Relaxed surfaces of Bi3AsS6 (P21/m)

Miller indices refer to the conventional cell with roughly a = 12.0 Å, b = 3.9 Å, c = 12.3 Å, beta = 108.2°. A slab's termination, or an adsorbate's site, needn't be the most stable one. Unless it was free, the lattice is the bulk crystal's, which may come from another functional.

A (10-2) slab (4 As, 12 Bi and 24 S atoms), relaxed in RPBE with the first 18 atoms held:
40
Lattice="3.8772 0 0 0 22.9511 0 0 0 24.329" pbc="T T F"
Bi 2.908 1.143 10.007
S 2.908 20.846 10.259
S 0.969 9.681 10.469
S 2.908 13.007 10.631
As 0.969 14.548 10.564
Bi 0.969 18.819 10.642
S 2.908 16.789 10.66
S 2.908 5.883 10.895
S 0.969 2.421 11.32
S 2.908 22.805 13.009
S 0.969 19.343 13.434
Bi 2.908 6.406 13.687
S 0.969 8.437 13.669
S 0.969 12.218 13.698
As 2.908 10.678 13.765
S 2.908 15.545 13.86
S 0.969 4.38 14.07
Bi 0.969 1.131 14.322
S 2.908 10.189 7.077
S 0.969 6.682 7.535
S 0.969 18.713 7.817
S 0.969 22.501 7.776
S 2.908 2.927 8.038
Bi 2.908 16.731 7.997
As 2.908 20.993 7.963
S 0.969 14.695 8.266
Bi 0.969 11.322 8.513
Bi 2.908 8.004 9.021
Bi 0.969 4.556 9.229
Bi 2.908 20.67 15.1
Bi 0.969 17.221 15.308
Bi 2.908 13.904 15.816
S 2.908 10.53 16.063
Bi 0.969 8.495 16.332
S 0.969 22.299 16.291
As 0.969 4.233 16.366
S 2.908 6.513 16.512
S 2.908 2.725 16.553
S 2.908 18.544 16.794
S 0.969 15.036 17.252

A (10-2) slab (4 As, 12 Bi and 24 S atoms), relaxed in RPBE with the first 22 atoms held:
40
Lattice="3.8772 0 0 0 22.9511 0 0 0 24.329" pbc="T T F"
S 2.908 10.189 5.827
S 0.969 6.682 6.285
S 0.969 22.501 6.526
S 0.969 18.713 6.567
Bi 2.908 16.731 6.747
As 2.908 20.993 6.713
S 2.908 2.927 6.788
S 0.969 14.695 7.016
Bi 0.969 11.322 7.263
Bi 2.908 8.004 7.771
Bi 0.969 4.556 7.979
Bi 2.908 1.143 8.757
S 2.908 20.846 9.009
S 0.969 9.681 9.219
As 0.969 14.548 9.314
S 2.908 13.007 9.381
S 2.908 16.789 9.41
Bi 0.969 18.819 9.392
S 2.908 5.883 9.645
S 0.969 2.421 10.07
S 2.908 22.805 11.759
S 0.969 19.343 12.184
Bi 2.908 6.432 12.44
S 0.969 8.55 12.787
S 0.969 4.445 12.892
S 0.969 12.477 13.014
Bi 0.969 1.072 13.085
As 2.908 10.97 13.063
S 2.908 15.609 13.105
Bi 2.908 20.684 13.844
Bi 0.969 17.368 14.323
S 0.969 22.288 15.059
As 0.969 4.23 15.184
Bi 2.908 14.121 15.167
S 2.908 2.717 15.31
S 2.908 6.47 15.323
S 2.908 10.583 15.314
Bi 0.969 8.454 15.367
S 2.908 18.768 15.736
S 0.969 15.415 16.459

A (10-2) slab with O added as an adsorbate (8 As, 24 Bi, 1 O and 48 S atoms), relaxed in RPBE with the first 44 atoms held:
81
Lattice="7.7544 0 0 0 22.9511 0 0 0 24.329" pbc="T T F"
S 2.908 10.189 5.827
S 6.785 10.189 5.827
S 0.969 6.682 6.285
S 4.846 6.682 6.285
S 0.969 22.501 6.526
S 4.846 22.501 6.526
S 0.969 18.713 6.567
S 4.846 18.713 6.567
Bi 2.908 16.731 6.747
Bi 6.785 16.731 6.747
As 2.908 20.993 6.713
As 6.785 20.993 6.713
S 2.908 2.927 6.788
S 6.785 2.927 6.788
S 0.969 14.695 7.016
S 4.846 14.695 7.016
Bi 0.969 11.322 7.263
Bi 4.846 11.322 7.263
Bi 2.908 8.004 7.771
Bi 6.785 8.004 7.771
Bi 0.969 4.556 7.979
Bi 4.846 4.556 7.979
Bi 2.908 1.143 8.757
Bi 6.785 1.143 8.757
S 2.908 20.846 9.009
S 6.785 20.846 9.009
S 0.969 9.681 9.219
S 4.846 9.681 9.219
As 0.969 14.548 9.314
As 4.846 14.548 9.314
S 2.908 13.007 9.381
S 6.785 13.007 9.381
S 2.908 16.789 9.41
S 6.785 16.789 9.41
Bi 0.969 18.819 9.392
Bi 4.846 18.819 9.392
S 2.908 5.883 9.645
S 6.785 5.883 9.645
S 0.969 2.421 10.07
S 4.846 2.421 10.07
S 2.908 22.805 11.759
S 6.785 22.805 11.759
S 0.969 19.343 12.184
S 4.846 19.343 12.184
Bi 2.749 6.33 12.335
Bi 6.647 6.35 12.472
S 0.844 8.456 12.67
S 4.687 8.46 12.736
S 0.812 4.399 12.906
As 2.963 10.935 12.924
As 6.59 10.938 12.892
S 4.634 4.403 12.981
S 4.813 12.462 12.998
Bi 4.841 1.072 13.064
S 0.86 12.552 13.052
Bi 0.917 1.089 13.162
S 2.876 15.506 13.454
S 6.703 15.521 13.457
Bi 2.901 20.714 13.795
Bi 6.763 20.694 13.827
Bi 0.929 17.427 14.43
Bi 4.794 17.419 14.495
O 0.874 12.943 14.573
S 4.842 22.297 15.05
S 2.816 10.628 15.139
S 0.98 22.24 15.063
Bi 0.79 8.571 15.22
S 6.685 10.561 15.157
S 6.949 2.434 15.273
As 0.688 4.061 15.253
As 4.32 4.431 15.268
S 6.671 6.553 15.333
Bi 4.711 8.395 15.315
S 2.716 2.773 15.436
S 2.879 6.343 15.421
Bi 2.864 14.288 15.671
Bi 6.701 14.299 15.67
S 2.831 18.867 15.792
S 6.759 18.858 15.803
S 0.909 15.698 16.774
S 4.775 15.827 16.79

A (10-2) slab with O added as an adsorbate (8 As, 24 Bi, 1 O and 48 S atoms), relaxed in RPBE with the first 44 atoms held:
81
Lattice="7.7544 0 0 0 22.9511 0 0 0 24.329" pbc="T T F"
S 2.908 10.189 5.827
S 6.785 10.189 5.827
S 0.969 6.682 6.285
S 4.846 6.682 6.285
S 0.969 22.501 6.526
S 4.846 22.501 6.526
S 0.969 18.713 6.567
S 4.846 18.713 6.567
Bi 2.908 16.731 6.747
Bi 6.785 16.731 6.747
As 2.908 20.993 6.713
As 6.785 20.993 6.713
S 2.908 2.927 6.788
S 6.785 2.927 6.788
S 0.969 14.695 7.016
S 4.846 14.695 7.016
Bi 0.969 11.322 7.263
Bi 4.846 11.322 7.263
Bi 2.908 8.004 7.771
Bi 6.785 8.004 7.771
Bi 0.969 4.556 7.979
Bi 4.846 4.556 7.979
Bi 2.908 1.143 8.757
Bi 6.785 1.143 8.757
S 2.908 20.846 9.009
S 6.785 20.846 9.009
S 0.969 9.681 9.219
S 4.846 9.681 9.219
As 0.969 14.548 9.314
As 4.846 14.548 9.314
S 2.908 13.007 9.381
S 6.785 13.007 9.381
S 2.908 16.789 9.41
S 6.785 16.789 9.41
Bi 0.969 18.819 9.392
Bi 4.846 18.819 9.392
S 2.908 5.883 9.645
S 6.785 5.883 9.645
S 0.969 2.421 10.07
S 4.846 2.421 10.07
S 2.908 22.805 11.759
S 6.785 22.805 11.759
S 0.969 19.343 12.184
S 4.846 19.343 12.184
Bi 6.783 6.467 12.429
Bi 2.906 6.439 12.485
S 0.959 8.557 12.673
S 4.854 8.557 12.673
As 2.9 11.109 12.823
As 6.777 11.098 12.838
S 0.98 12.603 12.801
S 4.835 12.603 12.8
Bi 0.971 1.082 13.076
Bi 4.845 1.082 13.077
S 0.968 4.464 13.115
S 4.843 4.464 13.115
S 2.906 15.68 13.059
S 6.783 15.688 13.06
Bi 6.784 20.717 13.825
Bi 2.907 20.704 13.867
Bi 0.963 17.417 14.312
Bi 4.847 17.417 14.312
O 2.907 1.969 14.495
S 2.905 10.742 15.088
S 6.781 10.762 15.091
Bi 2.904 14.165 15.098
Bi 6.781 14.169 15.104
S 0.943 22.282 15.058
S 4.872 22.282 15.058
S 2.905 6.694 15.335
S 6.784 6.679 15.342
Bi 0.972 8.652 15.261
Bi 4.836 8.652 15.261
As 0.84 4.512 15.396
As 4.969 4.511 15.396
S 6.783 2.966 15.618
S 2.908 2.934 15.738
S 6.783 18.79 15.735
S 2.906 18.796 15.752
S 0.966 15.406 16.433
S 4.843 15.406 16.433

A (10-2) slab with O added as an adsorbate (8 As, 24 Bi, 1 O and 48 S atoms), relaxed in RPBE with the first 44 atoms held:
81
Lattice="7.7544 0 0 0 22.9511 0 0 0 24.329" pbc="T T F"
S 2.908 10.189 5.827
S 6.785 10.189 5.827
S 0.969 6.682 6.285
S 4.846 6.682 6.285
S 0.969 22.501 6.526
S 4.846 22.501 6.526
S 0.969 18.713 6.567
S 4.846 18.713 6.567
Bi 2.908 16.731 6.747
Bi 6.785 16.731 6.747
As 2.908 20.993 6.713
As 6.785 20.993 6.713
S 2.908 2.927 6.788
S 6.785 2.927 6.788
S 0.969 14.695 7.016
S 4.846 14.695 7.016
Bi 0.969 11.322 7.263
Bi 4.846 11.322 7.263
Bi 2.908 8.004 7.771
Bi 6.785 8.004 7.771
Bi 0.969 4.556 7.979
Bi 4.846 4.556 7.979
Bi 2.908 1.143 8.757
Bi 6.785 1.143 8.757
S 2.908 20.846 9.009
S 6.785 20.846 9.009
S 0.969 9.681 9.219
S 4.846 9.681 9.219
As 0.969 14.548 9.314
As 4.846 14.548 9.314
S 2.908 13.007 9.381
S 6.785 13.007 9.381
S 2.908 16.789 9.41
S 6.785 16.789 9.41
Bi 0.969 18.819 9.392
Bi 4.846 18.819 9.392
S 2.908 5.883 9.645
S 6.785 5.883 9.645
S 0.969 2.421 10.07
S 4.846 2.421 10.07
S 2.908 22.805 11.759
S 6.785 22.805 11.759
S 0.969 19.343 12.184
S 4.846 19.343 12.184
Bi 6.792 6.431 12.444
Bi 2.914 6.434 12.475
S 0.968 8.538 12.749
S 4.862 8.539 12.749
S 0.979 12.506 12.925
S 4.846 12.507 12.926
S 0.994 4.421 12.982
S 4.841 4.421 12.982
As 2.915 11.003 12.974
As 6.791 11.002 12.985
Bi 0.97 1.055 13.088
Bi 4.845 1.053 13.085
S 2.909 15.627 13.078
S 6.786 15.624 13.078
Bi 2.908 20.671 13.85
Bi 6.785 20.673 13.852
Bi 0.969 17.365 14.316
Bi 4.847 17.365 14.316
Bi 2.908 14.116 15.127
Bi 6.785 14.116 15.13
S 0.967 22.277 15.061
S 4.849 22.279 15.061
S 2.913 10.623 15.225
S 6.792 10.642 15.233
As 0.882 4.281 15.258
As 4.952 4.284 15.256
S 2.915 6.545 15.32
S 6.789 6.52 15.32
Bi 0.975 8.502 15.341
Bi 4.849 8.505 15.341
S 2.909 2.613 15.429
S 6.795 2.76 15.38
S 2.908 18.761 15.735
S 6.786 18.763 15.737
S 0.971 15.392 16.435
S 4.846 15.392 16.435
O 2.908 2.138 16.86

A (10-2) slab with O added as an adsorbate (8 As, 24 Bi, 1 O and 48 S atoms), relaxed in RPBE with the first 44 atoms held:
81
Lattice="7.7544 0 0 0 22.9511 0 0 0 24.329" pbc="T T F"
S 2.908 10.189 5.827
S 6.785 10.189 5.827
S 0.969 6.682 6.285
S 4.846 6.682 6.285
S 0.969 22.501 6.526
S 4.846 22.501 6.526
S 0.969 18.713 6.567
S 4.846 18.713 6.567
Bi 2.908 16.731 6.747
Bi 6.785 16.731 6.747
As 2.908 20.993 6.713
As 6.785 20.993 6.713
S 2.908 2.927 6.788
S 6.785 2.927 6.788
S 0.969 14.695 7.016
S 4.846 14.695 7.016
Bi 0.969 11.322 7.263
Bi 4.846 11.322 7.263
Bi 2.908 8.004 7.771
Bi 6.785 8.004 7.771
Bi 0.969 4.556 7.979
Bi 4.846 4.556 7.979
Bi 2.908 1.143 8.757
Bi 6.785 1.143 8.757
S 2.908 20.846 9.009
S 6.785 20.846 9.009
S 0.969 9.681 9.219
S 4.846 9.681 9.219
As 0.969 14.548 9.314
As 4.846 14.548 9.314
S 2.908 13.007 9.381
S 6.785 13.007 9.381
S 2.908 16.789 9.41
S 6.785 16.789 9.41
Bi 0.969 18.819 9.392
Bi 4.846 18.819 9.392
S 2.908 5.883 9.645
S 6.785 5.883 9.645
S 0.969 2.421 10.07
S 4.846 2.421 10.07
S 2.908 22.805 11.759
S 6.785 22.805 11.759
S 0.969 19.343 12.184
S 4.846 19.343 12.184
Bi 6.86 6.363 12.309
Bi 2.964 6.37 12.458
S 1.007 8.436 12.69
S 1.064 4.52 12.848
As 2.758 11.154 12.833
S 4.971 4.413 12.976
S 4.774 12.417 13.021
Bi 4.855 1.047 13.071
Bi 1.006 1.062 13.147
S 4.97 8.729 13.1
As 6.402 10.741 13.073
S 1.206 12.657 13.1
S 2.987 15.733 13.111
S 6.835 15.579 13.174
Bi 2.93 20.658 13.845
Bi 6.794 20.677 13.844
Bi 1.003 17.391 14.343
Bi 4.894 17.373 14.378
S 0.962 22.249 15.067
S 4.846 22.294 15.062
S 2.949 10.47 15.247
Bi 2.924 14.167 15.157
S 2.679 2.494 15.27
As 1.19 4.095 15.272
As 5.276 4.422 15.266
S 3.019 6.591 15.328
Bi 1.038 8.529 15.259
S 6.816 10.62 15.308
Bi 6.827 14.166 15.289
S 6.954 2.8 15.384
S 6.73 6.295 15.471
Bi 4.994 8.369 15.693
S 2.951 18.79 15.761
S 6.859 18.83 15.77
O 2.55 11.557 16.26
S 1.028 15.469 16.501
S 4.91 15.493 16.515

A (10-2) slab (8 As, 24 Bi and 48 S atoms), relaxed in RPBE with the first 44 atoms held:
80
Lattice="7.7544 0 0 0 22.9511 0 0 0 24.329" pbc="T T F"
S 2.908 10.189 5.827
S 6.785 10.189 5.827
S 0.969 6.682 6.285
S 4.846 6.682 6.285
S 0.969 22.501 6.526
S 4.846 22.501 6.526
S 0.969 18.713 6.567
S 4.846 18.713 6.567
Bi 2.908 16.731 6.747
Bi 6.785 16.731 6.747
As 2.908 20.993 6.713
As 6.785 20.993 6.713
S 2.908 2.927 6.788
S 6.785 2.927 6.788
S 0.969 14.695 7.016
S 4.846 14.695 7.016
Bi 0.969 11.322 7.263
Bi 4.846 11.322 7.263
Bi 2.908 8.004 7.771
Bi 6.785 8.004 7.771
Bi 0.969 4.556 7.979
Bi 4.846 4.556 7.979
Bi 2.908 1.143 8.757
Bi 6.785 1.143 8.757
S 2.908 20.846 9.009
S 6.785 20.846 9.009
S 0.969 9.681 9.219
S 4.846 9.681 9.219
As 0.969 14.548 9.314
As 4.846 14.548 9.314
S 2.908 13.007 9.381
S 6.785 13.007 9.381
S 2.908 16.789 9.41
S 6.785 16.789 9.41
Bi 0.969 18.819 9.392
Bi 4.846 18.819 9.392
S 2.908 5.883 9.645
S 6.785 5.883 9.645
S 0.969 2.421 10.07
S 4.846 2.421 10.07
S 2.908 22.805 11.759
S 6.785 22.805 11.759
S 0.969 19.343 12.184
S 4.846 19.343 12.184
Bi 2.732 6.385 12.331
Bi 6.624 6.404 12.481
S 0.828 8.535 12.772
S 4.645 8.549 12.826
S 0.78 4.457 12.885
S 4.612 4.461 12.953
As 6.706 10.989 13.033
S 0.828 12.471 13.008
S 4.812 12.477 13.048
Bi 4.842 1.077 13.057
As 2.844 10.961 13.077
S 2.876 15.604 13.129
S 6.756 15.613 13.125
Bi 0.917 1.092 13.154
Bi 2.902 20.711 13.816
Bi 6.773 20.69 13.85
Bi 0.953 17.391 14.33
Bi 4.822 17.388 14.325
S 0.981 22.246 15.073
S 4.844 22.305 15.052
S 6.939 2.438 15.237
As 0.662 4.08 15.231
Bi 6.764 14.145 15.194
Bi 2.882 14.151 15.215
As 4.294 4.453 15.251
S 6.642 6.553 15.34
Bi 0.758 8.548 15.332
S 2.774 10.633 15.311
S 6.682 10.553 15.336
S 2.691 2.791 15.391
S 2.86 6.341 15.434
Bi 4.686 8.429 15.398
S 2.882 18.781 15.731
S 6.756 18.777 15.744
S 0.938 15.445 16.489
S 4.819 15.441 16.485

A (10-2) slab with CO added as an adsorbate (8 As, 24 Bi, 1 C, 1 O and 48 S atoms), relaxed in RPBE with the first 44 atoms held:
82
Lattice="7.7544 0 0 0 22.9511 0 0 0 24.329" pbc="T T F"
S 2.908 10.189 5.827
S 6.785 10.189 5.827
S 0.969 6.682 6.285
S 4.846 6.682 6.285
S 0.969 22.501 6.526
S 4.846 22.501 6.526
S 0.969 18.713 6.567
S 4.846 18.713 6.567
Bi 2.908 16.731 6.747
Bi 6.785 16.731 6.747
As 2.908 20.993 6.713
As 6.785 20.993 6.713
S 2.908 2.927 6.788
S 6.785 2.927 6.788
S 0.969 14.695 7.016
S 4.846 14.695 7.016
Bi 0.969 11.322 7.263
Bi 4.846 11.322 7.263
Bi 2.908 8.004 7.771
Bi 6.785 8.004 7.771
Bi 0.969 4.556 7.979
Bi 4.846 4.556 7.979
Bi 2.908 1.143 8.757
Bi 6.785 1.143 8.757
S 2.908 20.846 9.009
S 6.785 20.846 9.009
S 0.969 9.681 9.219
S 4.846 9.681 9.219
As 0.969 14.548 9.314
As 4.846 14.548 9.314
S 2.908 13.007 9.381
S 6.785 13.007 9.381
S 2.908 16.789 9.41
S 6.785 16.789 9.41
Bi 0.969 18.819 9.392
Bi 4.846 18.819 9.392
S 2.908 5.883 9.645
S 6.785 5.883 9.645
S 0.969 2.421 10.07
S 4.846 2.421 10.07
S 2.908 22.805 11.759
S 6.785 22.805 11.759
S 0.969 19.343 12.184
S 4.846 19.343 12.184
Bi 6.954 6.397 12.328
Bi 3.061 6.419 12.477
S 1.099 8.548 12.77
S 5.035 8.56 12.821
S 1.148 4.469 12.877
S 5.07 4.475 12.943
As 2.99 10.98 13.025
S 1.104 12.462 12.992
S 4.875 12.468 13.033
Bi 4.852 1.076 13.057
As 6.855 10.955 13.067
S 2.936 15.614 13.11
S 6.817 15.603 13.114
Bi 1.021 1.091 13.152
Bi 6.79 20.709 13.817
Bi 2.92 20.688 13.85
Bi 0.986 17.387 14.324
Bi 4.872 17.384 14.319
S 0.958 22.248 15.071
S 4.849 22.305 15.051
S 2.747 2.455 15.233
As 1.264 4.091 15.223
As 5.385 4.46 15.242
Bi 2.929 14.138 15.171
Bi 6.811 14.144 15.194
S 3.042 6.556 15.333
Bi 1.173 8.553 15.332
S 3.004 10.556 15.331
S 6.912 10.635 15.304
S 6.988 2.796 15.378
S 6.824 6.347 15.429
Bi 4.999 8.435 15.393
S 2.937 18.772 15.74
S 6.81 18.776 15.727
S 1 15.434 16.474
S 4.873 15.43 16.47
O 1.132 8.676 19.372
C 0.997 8.585 20.501
